Relaxed crystal structures

Cs2Zn3GaP4 (C222), relaxed in r2SCAN:
{"group": "C222", "cell": {"a": 5.63, "b": 15.207, "c": 5.639}, "sites": [["Cs", "4k", 0.25, 0.25, 0.2483], ["Zn", "2a", 0, 0, 0], ["Zn", "2b", 0, 0.5, 0], ["Zn", "2c", 0.5, 0, 0.5], ["Ga", "2d", 0, 0, 0.5], ["P", "8l", 0.2468, 0.0941, 0.7466]]}

CsZnRh2Te6 (P-31m), relaxed in r2SCAN:
{"group": "P-31m", "cell": {"a": 6.66, "c": 9.32}, "sites": [["Cs", "1b", 0, 0, 0.5], ["Zn", "1a", 0, 0, 0], ["Rh", "2c", "1/3", "2/3", 0], ["Te", "6k", 0.3636, 0, 0.1668]]}

CsRh4Zn2P2 (P4/mmm), relaxed in r2SCAN:
{"group": "P4/mmm", "cell": {"a": 4.012, "c": 10.406}, "sites": [["Cs", "1a", 0, 0, 0], ["Rh", "4i", 0, 0.5, 0.3338], ["Zn", "1b", 0, 0, 0.5], ["Zn", "1d", 0.5, 0.5, 0.5], ["P", "2h", 0.5, 0.5, 0.2293]]}

CsRh5ZnP2 (P4/mmm), relaxed in r2SCAN:
{"group": "P4/mmm", "cell": {"a": 4.001, "c": 10.545}, "sites": [["Cs", "1a", 0, 0, 0], ["Rh", "4i", 0, 0.5, 0.3275], ["Zn", "1b", 0, 0, 0.5], ["Rh", "1d", 0.5, 0.5, 0.5], ["P", "2h", 0.5, 0.5, 0.2263]]}

CsRh4Zn2Si2 (P4/mmm), relaxed in r2SCAN:
{"group": "P4/mmm", "cell": {"a": 4.158, "c": 10.133}, "sites": [["Cs", "1a", 0, 0, 0], ["Rh", "4i", 0, 0.5, 0.3445], ["Zn", "1b", 0, 0, 0.5], ["Zn", "1d", 0.5, 0.5, 0.5], ["Si", "2h", 0.5, 0.5, 0.2423]]}

CsRh4Zn2Ge2 (P4/mmm), relaxed in r2SCAN:
{"group": "P4/mmm", "cell": {"a": 4.188, "c": 10.19}, "sites": [["Cs", "1a", 0, 0, 0], ["Rh", "4i", 0, 0.5, 0.3489], ["Zn", "1b", 0, 0, 0.5], ["Zn", "1d", 0.5, 0.5, 0.5], ["Ge", "2h", 0.5, 0.5, 0.2314]]}

CsRh4Zn2As2 (P4/mmm), relaxed in r2SCAN:
{"group": "P4/mmm", "cell": {"a": 4.064, "c": 10.544}, "sites": [["Cs", "1a", 0, 0, 0], ["Rh", "4i", 0, 0.5, 0.3428], ["Zn", "1b", 0, 0, 0.5], ["Zn", "1d", 0.5, 0.5, 0.5], ["As", "2h", 0.5, 0.5, 0.2205]]}
